Relaxed structures from a DFT study of H on N's site at the perfect basal screw dislocation in GaN (P63mc)

They can include metastable forms and reference structures, such as a clean host or a free molecule. Learned potentials proposed many of the starting structures, and made any amorphous part.

The defect in the perfect supercell (Ga288HN287, charge +2), relaxed in r2SCAN:
576
Lattice="16.5425 -15.5511 0 16.5425 15.5511 0 0 0 12.7345" pbc="T T T"
N 18.378 -13.601 0.004
N 14.708 -11.006 0.001
N 20.215 -11.007 0.001
Ga 12.864 -10.363 0
Ga 18.381 -10.357 -0.001
N 12.87 -8.416 0
N 18.379 -8.415 0.001
N 23.89 -8.418 0
Ga 9.197 -7.781 0
Ga 14.706 -7.77 0
Ga 20.218 -7.771 0
N 9.196 -5.828 0
N 14.707 -5.823 0
N 20.217 -5.823 0
N 25.729 -5.827 0
Ga 7.362 -5.193 -0.001
Ga 12.87 -5.183 0
Ga 18.38 -5.18 0
Ga 23.89 -5.187 0
N 7.354 -3.237 0
N 12.868 -3.232 0
N 18.381 -3.23 0
N 23.894 -3.234 0
N 29.409 -3.236 0.001
Ga 3.7 -2.612 0
Ga 9.198 -2.598 0
Ga 14.706 -2.591 0
Ga 20.218 -2.591 0
Ga 25.727 -2.598 -0.001
N 3.671 -0.652 0.012
N 9.19 -0.644 0.001
N 14.705 -0.638 0
N 20.22 -0.639 0
N 25.736 -0.645 0
Ga 7.361 -0.004 0.001
Ga 12.868 -0.002 0
Ga 18.381 0 0
Ga 23.893 -0.004 0
N 7.349 1.947 0
N 23.899 1.949 0
N 29.416 1.945 0.001
N 12.865 1.952 0
N 18.382 1.955 0
Ga 3.697 2.609 0.001
Ga 9.193 2.588 -0.001
Ga 14.704 2.588 0
Ga 20.22 2.588 0
Ga 25.733 2.588 0
N 9.185 4.54 0
N 14.702 4.546 0.001
N 20.221 4.545 0
N 25.738 4.54 0
Ga 7.351 5.183 -0.001
Ga 12.862 5.175 0
Ga 18.382 5.177 0
Ga 23.899 5.177 -0.001
N 12.861 7.132 0
N 18.383 7.143 0
N 23.901 7.132 -0.001
Ga 9.185 7.77 0
N 15.627 -13.598 1.592
Ga 17.463 -12.944 1.592
N 11.953 -11.011 1.592
N 17.461 -11.013 1.592
Ga 15.622 -10.356 1.592
Ga 21.14 -10.36 1.592
N 10.115 -8.419 1.592
N 15.626 -8.415 1.592
N 21.134 -8.415 1.592
Ga 11.95 -7.775 1.592
Ga 17.462 -7.767 1.592
Ga 22.974 -7.776 1.592
N 6.44 -5.829 1.592
N 11.951 -5.825 1.592
N 17.462 -5.821 1.592
N 22.973 -5.825 1.592
Ga 10.115 -5.188 1.592
Ga 15.625 -5.18 1.592
Ga 21.136 -5.183 1.592
Ga 26.643 -5.192 1.592
N 4.598 -3.239 1.592
N 10.111 -3.235 1.592
N 15.624 -3.23 1.592
N 21.137 -3.231 1.592
N 26.651 -3.236 1.592
Ga 6.448 -2.602 1.592
Ga 11.951 -2.594 1.592
Ga 17.462 -2.59 1.592
Ga 22.973 -2.594 1.592
Ga 28.48 -2.603 1.592
N 6.43 -0.647 1.592
N 11.947 -0.641 1.592
N 17.462 -0.637 1.592
N 22.978 -0.641 1.592
N 28.496 -0.646 1.592
H 0.961 -0.478 1.591
Ga 4.616 0.008 1.592
Ga 10.113 -0.004 1.592
Ga 15.624 0 1.592
Ga 21.137 -0.002 1.592
Ga 26.643 -0.004 1.592
Ga 31.97 0.071 1.592
N 4.594 1.95 1.592
N 10.106 1.948 1.592
N 26.658 1.947 1.592
N 15.624 1.954 1.592
N 21.14 1.953 1.592
Ga 6.444 2.594 1.592
Ga 11.947 2.587 1.592
Ga 17.462 2.59 1.592
Ga 22.978 2.587 1.592
Ga 28.486 2.594 1.592
N 6.429 4.541 1.592
N 11.943 4.541 1.592
N 17.462 4.548 1.592
N 22.981 4.541 1.592
Ga 10.106 5.178 1.592
Ga 15.622 5.178 1.592
Ga 21.143 5.174 1.592
Ga 26.653 5.181 1.592
N 10.104 7.132 1.592
N 15.623 7.143 1.592
N 21.145 7.132 1.592
Ga 11.94 7.766 1.592
Ga 17.462 7.762 1.592
Ga 22.986 7.765 1.592
N 11.943 9.724 1.592
N 17.462 9.754 1.592
Ga 15.588 10.307 1.592
Ga 21.152 10.35 1.592
N 15.607 12.314 1.592
Ga 17.463 12.592 1.592
N 18.378 -13.601 3.18
Ga 14.694 -12.939 3.204
N 14.708 -11.005 3.183
N 20.215 -11.007 3.183
Ga 12.864 -10.363 3.184
Ga 18.381 -10.357 3.185
N 12.87 -8.416 3.184
N 18.379 -8.415 3.183
N 23.89 -8.418 3.184
Ga 9.197 -7.781 3.184
Ga 14.706 -7.77 3.184
Ga 20.218 -7.771 3.184
N 9.196 -5.827 3.184
N 14.707 -5.823 3.184
N 20.217 -5.823 3.184
N 25.729 -5.827 3.184
Ga 7.362 -5.193 3.185
Ga 12.87 -5.183 3.184
Ga 18.38 -5.18 3.184
Ga 23.89 -5.187 3.184
N 7.354 -3.237 3.184
N 12.868 -3.232 3.184
N 18.381 -3.23 3.184
N 23.894 -3.234 3.184
N 29.409 -3.236 3.183
Ga 3.7 -2.612 3.184
Ga 9.198 -2.598 3.184
Ga 14.706 -2.591 3.184
Ga 20.218 -2.591 3.184
Ga 25.727 -2.598 3.184
N 3.671 -0.652 3.171
N 31.26 -0.652 3.186
N 9.19 -0.644 3.183
N 14.705 -0.638 3.184
N 20.22 -0.639 3.184
N 25.736 -0.645 3.184
Ga 7.361 -0.004 3.183
Ga 12.868 -0.002 3.184
Ga 18.381 0 3.184
Ga 23.893 -0.004 3.184
Ga 29.376 0 3.194
N 7.349 1.947 3.184
N 23.899 1.949 3.183
N 29.416 1.945 3.183
N 12.865 1.952 3.184
N 18.382 1.955 3.183
Ga 3.697 2.609 3.182
Ga 9.193 2.588 3.184
Ga 14.704 2.588 3.183
Ga 20.22 2.588 3.184
Ga 25.733 2.588 3.184
N 9.185 4.54 3.184
N 14.702 4.546 3.183
N 20.221 4.545 3.184
N 25.738 4.54 3.184
Ga 7.351 5.183 3.185
Ga 12.862 5.175 3.184
Ga 18.382 5.177 3.184
Ga 23.899 5.177 3.184
N 12.861 7.132 3.184
N 18.383 7.143 3.184
N 23.901 7.132 3.184
Ga 9.185 7.77 3.184
Ga 14.696 7.756 3.189
Ga 20.23 7.756 3.185
N 14.696 9.721 3.191
N 20.231 9.72 3.186
Ga 18.4 10.306 3.213
Ga 12.851 10.354 3.187
N 18.391 12.313 3.198
Ga 14.691 12.938 3.2
Ga 1.921 0.058 3.32
N 15.625 -13.601 4.776
Ga 17.451 -12.941 4.791
N 11.953 -11.011 4.775
N 17.462 -11.007 4.774
Ga 15.622 -10.357 4.779
Ga 21.139 -10.363 4.779
N 10.115 -8.419 4.776
N 15.625 -8.414 4.775
N 21.134 -8.417 4.775
Ga 11.951 -7.776 4.776
Ga 17.462 -7.769 4.776
Ga 22.973 -7.776 4.776
N 6.44 -5.828 4.776
N 11.951 -5.825 4.775
N 17.462 -5.822 4.775
N 22.973 -5.826 4.775
Ga 10.115 -5.188 4.776
Ga 15.625 -5.181 4.776
Ga 21.135 -5.183 4.776
Ga 26.643 -5.192 4.777
N 4.596 -3.236 4.775
N 10.111 -3.235 4.776
N 15.624 -3.23 4.775
N 21.137 -3.232 4.775
N 26.65 -3.237 4.775
Ga 6.444 -2.604 4.777
Ga 11.951 -2.594 4.776
Ga 17.462 -2.59 4.776
Ga 22.973 -2.595 4.776
Ga 28.481 -2.605 4.78
N 0.911 -0.651 4.761
N 6.433 -0.648 4.772
N 11.947 -0.641 4.775
N 17.462 -0.638 4.775
N 22.978 -0.642 4.775
N 28.493 -0.649 4.779
Ga 4.617 -0.001 4.792
Ga 10.113 -0.004 4.776
Ga 15.624 -0.001 4.775
Ga 21.138 -0.002 4.775
Ga 26.644 -0.005 4.778
Ga 32.157 0.01 4.789
N 4.589 1.944 4.772
N 10.106 1.948 4.776
N 26.657 1.946 4.775
N 15.623 1.954 4.775
N 21.14 1.952 4.775
Ga 6.439 2.591 4.776
Ga 11.947 2.587 4.776
Ga 17.462 2.588 4.775
Ga 22.978 2.586 4.776
Ga 28.486 2.592 4.78
N 6.428 4.539 4.775
N 11.943 4.541 4.776
N 17.462 4.546 4.775
N 22.981 4.541 4.776
Ga 10.106 5.178 4.776
Ga 15.622 5.173 4.777
Ga 21.142 5.175 4.777
Ga 26.654 5.181 4.776
N 10.104 7.131 4.776
N 15.622 7.133 4.777
N 21.143 7.132 4.777
Ga 11.94 7.766 4.777
Ga 17.459 7.755 4.782
Ga 22.984 7.766 4.777
N 11.942 9.723 4.777
N 17.458 9.721 4.784
Ga 15.617 10.349 4.782
Ga 21.151 10.354 4.783
N 15.623 12.313 4.776
Ga 17.452 12.939 4.791
N 18.378 -13.607 6.364
Ga 14.698 -12.955 6.374
N 14.708 -11.009 6.367
N 20.216 -11.012 6.367
Ga 12.867 -10.366 6.368
Ga 18.383 -10.361 6.37
N 12.87 -8.417 6.367
N 18.379 -8.416 6.367
N 23.89 -8.42 6.367
Ga 9.196 -7.781 6.368
Ga 14.705 -7.772 6.368
Ga 20.218 -7.773 6.368
N 9.196 -5.828 6.367
N 14.707 -5.823 6.367
N 20.217 -5.824 6.367
N 25.728 -5.828 6.368
Ga 7.361 -5.193 6.369
Ga 12.87 -5.184 6.367
Ga 18.38 -5.181 6.367
Ga 23.89 -5.188 6.368
N 7.354 -3.237 6.368
N 12.868 -3.232 6.367
N 18.38 -3.23 6.367
N 23.893 -3.235 6.367
N 29.408 -3.238 6.367
Ga 3.682 -2.604 6.37
Ga 9.197 -2.598 6.368
Ga 14.706 -2.592 6.367
Ga 20.218 -2.592 6.367
Ga 25.727 -2.599 6.368
N 3.672 -0.647 6.364
N 9.189 -0.645 6.367
N 14.704 -0.639 6.367
N 20.22 -0.639 6.367
N 25.735 -0.645 6.368
N 31.249 -0.648 6.364
Ga 1.844 -0.001 6.387
Ga 7.359 -0.005 6.37
Ga 12.867 -0.003 6.367
Ga 18.381 -0.001 6.367
Ga 23.893 -0.004 6.368
Ga 29.403 -0.003 6.372
N 7.347 1.946 6.367
N 23.899 1.948 6.367
N 29.412 1.946 6.367
N 12.864 1.95 6.367
N 18.382 1.953 6.367
Ga 3.678 2.594 6.369
Ga 9.19 2.587 6.367
Ga 14.703 2.587 6.368
Ga 20.22 2.587 6.367
Ga 25.733 2.588 6.368
N 9.185 4.539 6.367
N 14.702 4.542 6.368
N 20.221 4.542 6.368
N 25.738 4.539 6.367
Ga 7.35 5.181 6.368
Ga 12.863 5.176 6.368
Ga 18.383 5.174 6.369
Ga 23.899 5.177 6.368
N 12.863 7.132 6.367
N 18.384 7.132 6.369
N 23.901 7.131 6.368
Ga 9.185 7.769 6.368
Ga 14.699 7.763 6.37
Ga 20.224 7.764 6.369
N 14.701 9.722 6.368
N 20.221 9.724 6.367
Ga 12.859 10.355 6.369
Ga 18.386 10.352 6.375
N 18.381 12.315 6.366
Ga 14.696 12.947 6.373
N 15.625 -13.605 7.959
Ga 17.458 -12.956 7.959
N 11.952 -11.011 7.959
N 17.462 -11.011 7.959
Ga 15.624 -10.362 7.959
Ga 21.138 -10.367 7.959
N 10.115 -8.419 7.959
N 15.625 -8.416 7.959
N 21.134 -8.418 7.959
Ga 11.951 -7.777 7.959
Ga 17.461 -7.771 7.959
Ga 22.973 -7.778 7.959
N 6.437 -5.828 7.959
N 11.952 -5.826 7.959
N 17.462 -5.823 7.959
N 22.972 -5.826 7.959
Ga 10.116 -5.188 7.959
Ga 15.625 -5.181 7.959
Ga 21.135 -5.183 7.959
Ga 26.645 -5.192 7.959
N 4.595 -3.237 7.959
N 10.111 -3.235 7.959
N 15.624 -3.23 7.959
N 21.137 -3.232 7.959
N 26.651 -3.237 7.959
Ga 6.44 -2.601 7.959
Ga 11.951 -2.595 7.959
Ga 17.462 -2.591 7.959
Ga 22.973 -2.595 7.959
Ga 28.482 -2.602 7.959
N 0.913 -0.651 7.959
N 6.43 -0.647 7.959
N 11.946 -0.642 7.959
N 17.462 -0.638 7.959
N 22.977 -0.642 7.959
N 28.493 -0.647 7.959
Ga 4.602 -0.005 7.959
Ga 10.112 -0.005 7.959
Ga 15.624 -0.002 7.959
Ga 21.138 -0.003 7.959
Ga 26.648 -0.005 7.959
Ga 32.158 -0.002 7.959
N 4.59 1.945 7.959
N 10.105 1.948 7.959
N 26.655 1.947 7.959
N 15.623 1.952 7.959
N 21.141 1.951 7.959
Ga 6.434 2.589 7.959
Ga 11.946 2.587 7.959
Ga 17.462 2.587 7.959
Ga 22.977 2.587 7.959
Ga 28.487 2.59 7.959
N 6.429 4.538 7.959
N 11.943 4.541 7.959
N 17.461 4.543 7.959
N 22.98 4.541 7.959
Ga 10.106 5.178 7.959
Ga 15.622 5.175 7.959
Ga 21.142 5.176 7.959
Ga 26.654 5.18 7.959
N 10.104 7.131 7.959
N 15.623 7.133 7.959
N 21.142 7.133 7.959
Ga 11.941 7.766 7.959
Ga 17.461 7.762 7.959
Ga 22.982 7.767 7.959
N 11.943 9.722 7.959
N 17.46 9.723 7.959
Ga 15.62 10.353 7.959
Ga 21.146 10.355 7.959
N 15.623 12.312 7.959
Ga 17.458 12.942 7.959
Ga 14.698 -12.955 9.544
Ga 18.383 -10.361 9.548
Ga 14.705 -7.772 9.55
Ga 7.361 -5.193 9.549
Ga 3.682 -2.604 9.548
Ga 25.727 -2.599 9.55
Ga 1.844 -0.001 9.531
Ga 7.359 -0.005 9.549
Ga 29.403 -0.003 9.546
Ga 3.678 2.594 9.549
Ga 18.383 5.174 9.549
N 18.384 7.132 9.549
Ga 14.699 7.763 9.548
Ga 20.224 7.764 9.55
N 14.701 9.722 9.55
Ga 12.859 10.355 9.549
Ga 18.386 10.352 9.543
Ga 14.696 12.947 9.545
N 18.378 -13.607 9.554
N 14.708 -11.009 9.551
N 20.216 -11.012 9.552
Ga 12.867 -10.366 9.55
N 12.87 -8.417 9.551
N 18.379 -8.416 9.551
N 23.89 -8.42 9.551
Ga 9.196 -7.781 9.55
Ga 20.218 -7.773 9.55
N 9.196 -5.828 9.551
N 14.707 -5.823 9.551
N 20.217 -5.824 9.551
N 25.728 -5.828 9.55
Ga 12.87 -5.184 9.551
Ga 18.38 -5.181 9.551
Ga 23.89 -5.188 9.55
N 7.354 -3.237 9.55
N 12.868 -3.232 9.551
N 18.38 -3.23 9.551
N 23.893 -3.235 9.551
N 29.408 -3.238 9.551
Ga 9.197 -2.598 9.55
Ga 14.706 -2.592 9.551
Ga 20.218 -2.592 9.551
N 3.672 -0.647 9.554
N 9.189 -0.645 9.551
N 14.704 -0.639 9.551
N 20.22 -0.639 9.551
N 25.735 -0.645 9.55
N 31.249 -0.648 9.554
Ga 12.867 -0.003 9.551
Ga 18.381 -0.001 9.551
Ga 23.893 -0.004 9.55
N 7.347 1.946 9.551
N 23.899 1.948 9.551
N 29.412 1.946 9.551
N 12.864 1.95 9.551
N 18.382 1.953 9.551
Ga 9.19 2.587 9.551
Ga 14.703 2.587 9.55
Ga 20.22 2.587 9.55
Ga 25.733 2.588 9.55
N 9.185 4.539 9.551
N 14.702 4.542 9.55
N 20.221 4.542 9.55
N 25.738 4.539 9.551
Ga 7.35 5.181 9.55
Ga 12.863 5.176 9.55
Ga 23.899 5.177 9.55
N 12.863 7.132 9.55
N 23.901 7.131 9.55
Ga 9.185 7.769 9.55
N 20.221 9.724 9.551
N 18.381 12.315 9.552
N 15.625 -13.601 11.142
Ga 17.451 -12.941 11.127
N 11.953 -11.011 11.143
N 17.462 -11.007 11.144
Ga 15.622 -10.357 11.139
Ga 21.139 -10.363 11.139
N 10.115 -8.419 11.143
N 15.625 -8.414 11.143
N 21.134 -8.417 11.143
Ga 11.951 -7.776 11.142
Ga 17.462 -7.769 11.142
Ga 22.973 -7.776 11.142
N 6.44 -5.828 11.142
N 11.951 -5.825 11.143
N 17.462 -5.822 11.143
N 22.973 -5.826 11.143
Ga 10.115 -5.188 11.142
Ga 15.625 -5.181 11.143
Ga 21.135 -5.183 11.142
Ga 26.643 -5.192 11.141
N 4.596 -3.236 11.143
N 10.111 -3.235 11.142
N 15.624 -3.23 11.143
N 21.137 -3.232 11.143
N 26.65 -3.237 11.143
Ga 6.444 -2.604 11.141
Ga 11.951 -2.594 11.142
Ga 17.462 -2.59 11.143
Ga 22.973 -2.595 11.142
Ga 28.481 -2.605 11.138
N 6.433 -0.648 11.146
N 11.947 -0.641 11.143
N 17.462 -0.638 11.143
N 22.978 -0.642 11.143
N 28.493 -0.649 11.139
Ga 4.617 -0.001 11.126
Ga 10.112 -0.004 11.142
Ga 15.624 -0.001 11.143
Ga 21.138 -0.002 11.143
Ga 26.644 -0.005 11.14
Ga 32.157 0.01 11.129
N 4.59 1.944 11.145
N 10.106 1.948 11.142
N 26.657 1.946 11.143
N 15.623 1.954 11.143
N 21.14 1.952 11.143
Ga 6.439 2.591 11.142
Ga 11.947 2.587 11.142
Ga 17.462 2.588 11.143
Ga 22.978 2.586 11.143
Ga 28.486 2.592 11.138
N 6.428 4.539 11.143
N 11.943 4.541 11.142
N 17.462 4.546 11.143
N 22.981 4.541 11.143
Ga 10.106 5.178 11.142
Ga 15.622 5.173 11.141
Ga 21.142 5.175 11.141
Ga 26.654 5.181 11.142
N 10.104 7.131 11.142
N 15.622 7.133 11.141
N 21.143 7.132 11.141
Ga 11.94 7.766 11.141
Ga 17.459 7.755 11.136
Ga 22.984 7.766 11.141
N 11.942 9.723 11.141
N 17.458 9.721 11.134
Ga 15.617 10.349 11.136
Ga 21.151 10.354 11.136
N 15.623 12.313 11.143
Ga 17.452 12.939 11.127
N 0.911 -0.651 11.156
Ga 1.921 0.058 12.598
Ga 14.694 -12.939 12.714
N 31.26 -0.652 12.732
Ga 29.376 0 12.724
Ga 14.696 7.756 12.729
Ga 20.23 7.756 12.733
N 14.696 9.721 12.727
N 20.231 9.72 12.732
Ga 18.4 10.306 12.706
Ga 12.851 10.354 12.731
N 18.391 12.313 12.72
Ga 14.691 12.938 12.718
